Relaxed structures: I-42m Cu2ZnGeS4(110) on F-43m TiNiSn(110)

2 cells of Cu2ZnGeS4(110) on 3 of TiNiSn(110), with [1-10] along [1-1-2]; the film is strained by −3.0% and −3.5% in the plane and +2.9% along its normal. The learned potential PET-MAD placed the film on the substrate, for up to three pairs of terminations. DFT then relaxed up to 6 Å on each side of the interface, with the rest of the substrate held and the rest of the film rigid, and the same atoms of each slab alone.

The interface (24 Cu, 12 Ge, 33 Ni, 48 S, 33 Sn, 33 Ti and 12 Zn atoms), relaxed in r2SCAN+rVV10:
195
Lattice="4.1671 5.8931 0 -8.3341 5.8931 0 0 0 60.48" pbc="T T F"
Sn 0.001 2.871 7.624
Sn -4.166 8.764 7.624
Sn 0.001 8.764 7.624
Ni -2.083 4.353 7.899
Ni 2.085 4.353 7.899
Ti -4.166 5.792 7.911
Ti 0.001 5.792 7.911
Ni -2.083 10.246 7.899
Ti -4.166 11.685 7.911
Ni 0 1.463 9.847
Ti -2.081 2.945 9.816
Ni -4.167 7.356 9.847
Ni 0 7.356 9.847
Ti -6.248 8.838 9.816
Ti -2.081 8.838 9.816
Sn -6.25 5.905 9.886
Sn -2.083 5.905 9.886
Sn 2.084 5.905 9.886
Ti 0.001 0.003 11.944
Sn -4.167 2.948 11.923
Sn 0 2.948 11.923
Ni -2.083 4.418 11.942
Ni 2.084 4.418 11.942
Ti -4.166 5.896 11.944
Ti 0.001 5.896 11.944
Sn -4.167 8.841 11.923
Ni -2.083 10.311 11.942
Ni 0 1.473 14.007
Ti -2.083 2.947 14.007
Ti 2.084 2.947 14.007
Sn -6.251 5.893 14.007
Sn -2.083 5.893 14.007
Sn 2.083 5.893 14.007
Ni -4.167 7.366 14.007
Ni 0 7.366 14.007
Ti -2.083 8.84 14.007
Ti 0 0 16.091
Sn -4.167 2.947 16.091
Sn 0 2.947 16.091
Ni -6.251 4.42 16.091
Ni -2.084 4.42 16.091
Ni 2.083 4.42 16.091
Ti -4.167 5.893 16.091
Ti 0 5.893 16.091
Sn -4.167 8.84 16.091
Ni 0 1.473 18.174
Ti -2.083 2.947 18.174
Ti 2.084 2.947 18.174
Sn -6.251 5.893 18.174
Sn -2.083 5.893 18.174
Sn 2.083 5.893 18.174
Ni -4.167 7.366 18.174
Ni 0 7.366 18.174
Ti -2.083 8.84 18.174
Ti 0 0 20.258
Sn -4.167 2.947 20.258
Sn 0 2.947 20.258
Ni -6.251 4.42 20.258
Ni -2.084 4.42 20.258
Ni 2.083 4.42 20.258
Ti -4.167 5.893 20.258
Ti 0 5.893 20.258
Sn -4.167 8.84 20.258
Ni 0 1.473 22.342
Ti -2.083 2.947 22.342
Ti 2.084 2.947 22.342
Sn -6.251 5.893 22.342
Sn -2.083 5.893 22.342
Sn 2.083 5.893 22.342
Ni -4.167 7.366 22.342
Ni 0 7.366 22.342
Ti -2.083 8.84 22.342
Sn 0.016 2.947 24.416
Sn -4.178 2.964 24.403
Ni -6.253 4.426 24.425
Ni -2.081 4.416 24.398
Ni 2.093 4.415 24.423
Ti -4.18 5.903 24.417
Ti 0.003 5.895 24.412
Sn -4.161 8.831 24.446
Ti -4.157 11.776 24.415
Ti -2.08 2.926 26.448
Sn -2.124 5.918 26.439
Ni 0.007 1.445 26.472
Ti 2.087 2.955 26.543
Sn -6.221 5.914 26.506
Sn 2.094 5.908 26.474
Ni 0.003 7.377 26.459
Ti -2.078 8.844 26.543
Ni -4.167 7.402 26.577
Ni -2.057 4.43 28.436
Sn -0.037 3 28.48
Sn -4.068 3.062 28.521
Ni -6.222 4.453 28.509
Ti 0.016 5.988 28.508
Ni 2.045 4.482 28.551
Sn -4.163 8.959 28.612
Ti -0.101 0.103 28.676
Ti -4.094 6.005 28.956
Cu -1.965 8.139 29.734
S -1.797 5.948 29.944
S -6.424 6.03 29.995
Cu -6.213 8.272 29.977
Ge 0.845 5.543 31.082
S 3.098 6.042 31.313
Zn -4.019 8.131 31.533
S 0.953 3.269 31.679
S -3.858 5.796 31.747
S -1.76 8.877 31.892
Zn -1.012 2.259 32.121
Ge -5.931 5.175 32.054
S -0.261 5.983 33.208
Cu -2.422 5.416 33.447
Cu 3.598 5.393 33.459
S -2.502 3.13 33.596
Cu -0.434 8.16 33.58
Cu 1.513 2.484 33.678
S -4.686 9.037 33.653
S -6.803 6.137 33.817
Zn 0.491 5.443 35.345
S -3.403 6.083 35.404
S 2.707 6.073 35.448
Ge -1.533 2.397 35.494
S 0.55 3.137 35.548
Ge -3.571 8.314 35.459
S -1.424 8.932 35.46
Zn -5.565 5.326 35.598
S -2.536 3.138 37.325
S -4.619 9.031 37.325
Cu 1.583 2.434 37.386
Cu -2.581 5.381 37.39
Cu 3.669 5.381 37.39
Cu -0.5 8.327 37.386
S -6.703 6.085 37.453
S -0.452 6.085 37.453
Zn -1.513 2.418 39.305
S 0.661 3.145 39.303
Ge -5.677 5.359 39.305
Ge 0.573 5.358 39.305
S -3.562 6.021 39.303
S 2.688 6.021 39.303
Zn -3.596 8.311 39.305
S -1.423 9.039 39.303
Cu 1.586 2.434 41.22
Cu -2.584 5.38 41.216
Cu 3.667 5.38 41.216
S -6.703 6.085 41.155
S -0.452 6.085 41.155
Cu -0.498 8.327 41.22
S -2.535 3.138 41.284
S -4.619 9.031 41.284
Ge -1.51 2.412 43.136
S 0.605 3.074 43.133
Zn -5.68 5.365 43.136
Zn 0.571 5.365 43.136
S -3.506 6.092 43.134
S 2.744 6.092 43.134
Ge -3.594 8.305 43.136
S -1.479 8.967 43.133
Cu 1.583 2.434 45.047
S -2.536 3.138 44.986
Cu -0.5 8.327 45.047
S -4.619 9.031 44.986
Cu -2.581 5.381 45.051
Cu 3.669 5.381 45.051
S -6.703 6.085 45.114
S -0.452 6.085 45.114
Zn -1.513 2.418 46.966
S 0.661 3.145 46.964
Ge -5.677 5.359 46.967
Ge 0.573 5.358 46.967
S -3.562 6.021 46.964
S 2.688 6.021 46.964
Zn -3.596 8.311 46.966
S -1.423 9.039 46.964
Cu -2.586 5.299 48.845
Cu 3.664 5.299 48.845
S -6.743 6.135 48.753
S -0.492 6.134 48.753
Cu 1.52 2.55 48.988
S -2.517 3.069 48.993
Cu -0.564 8.443 48.988
S -4.6 8.962 48.993
Zn -5.461 5.042 50.25
Zn 0.79 5.041 50.25
S -3.519 6.095 50.741
S 2.731 6.095 50.741
Ge -1.525 2.461 50.972
S 0.646 2.964 51.021
Ge -3.608 8.354 50.972
S -1.438 8.857 51.021
Cu -2.869 4.716 52.197
Cu -4.952 10.61 52.197
S -2.432 2.8 52.905
S -4.516 8.694 52.905

The strained slab of I-42m Cu2ZnGeS4(110) alone (24 Cu, 12 Ge, 48 S and 12 Zn atoms), relaxed in r2SCAN+rVV10:
96
Lattice="4.1671 5.8931 0 -8.3341 5.8931 0 0 0 38.4" pbc="T T F"
S -6.581 5.748 7.499
S -0.329 5.749 7.499
Cu -7.017 7.668 8.214
Cu -0.768 7.668 8.214
Ge -5.672 5.42 9.431
Ge 0.579 5.421 9.431
S -3.5 5.929 9.386
S 2.752 5.93 9.386
S 0.674 3.158 9.666
S -1.411 9.051 9.667
Zn -1.268 2.107 10.183
Zn -3.353 8 10.183
Cu -2.603 5.478 11.4
Cu 3.648 5.479 11.4
S -6.654 6.024 11.412
S -0.404 6.023 11.411
Cu 1.592 2.363 11.568
Cu -0.49 8.256 11.569
S -2.558 3.183 11.686
S -4.642 9.077 11.687
Zn -5.67 5.379 13.427
Zn 0.581 5.379 13.427
S -3.47 6.083 13.418
S 2.781 6.083 13.418
Ge -1.493 2.413 13.501
S 0.627 3.072 13.466
Ge -3.576 8.306 13.501
S -1.456 8.965 13.466
S -2.528 3.143 15.314
S -4.611 9.036 15.314
Cu 1.592 2.439 15.375
Cu -2.573 5.386 15.379
Cu 3.678 5.386 15.379
S -6.694 6.09 15.443
S -0.444 6.09 15.443
Cu -0.492 8.332 15.375
Zn -1.504 2.423 17.295
S 0.669 3.15 17.293
Ge -5.669 5.364 17.295
Ge 0.582 5.364 17.295
S -3.554 6.026 17.292
S 2.696 6.026 17.292
Zn -3.588 8.316 17.295
S -1.415 9.044 17.293
S -6.695 6.09 19.145
S -0.444 6.09 19.145
Cu 1.594 2.439 19.21
Cu -2.575 5.385 19.206
Cu 3.675 5.385 19.206
Cu -0.49 8.333 19.21
S -2.527 3.143 19.273
S -4.611 9.037 19.273
Ge -1.502 2.417 21.125
S 0.613 3.079 21.123
Zn -5.672 5.37 21.125
Zn 0.579 5.37 21.125
S -3.498 6.097 21.123
S 2.752 6.097 21.123
Ge -3.585 8.31 21.125
S -1.471 8.972 21.123
Cu 1.592 2.439 23.036
S -2.528 3.143 22.975
Cu -2.573 5.386 23.04
Cu 3.678 5.386 23.04
Cu -0.492 8.332 23.036
S -4.611 9.036 22.975
S -6.694 6.09 23.104
S -0.444 6.09 23.104
Zn -1.504 2.423 24.956
S 0.669 3.15 24.954
Ge -5.669 5.364 24.956
Ge 0.582 5.364 24.956
S -3.554 6.026 24.953
S 2.696 6.026 24.953
Zn -3.588 8.316 24.956
S -1.415 9.044 24.954
S -6.734 6.14 26.742
S -0.484 6.14 26.742
Cu -2.578 5.304 26.834
Cu 3.673 5.304 26.834
Cu 1.528 2.555 26.977
S -2.509 3.074 26.983
Cu -0.556 8.448 26.977
S -4.592 8.967 26.983
Zn -5.453 5.047 28.239
Zn 0.798 5.047 28.239
S -3.511 6.1 28.731
S 2.739 6.1 28.731
Ge -1.516 2.466 28.962
S 0.654 2.969 29.01
Ge -3.6 8.359 28.962
S -1.43 8.862 29.01
Cu -2.86 4.722 30.186
Cu -4.944 10.615 30.186
S -2.424 2.805 30.895
S -4.508 8.699 30.895
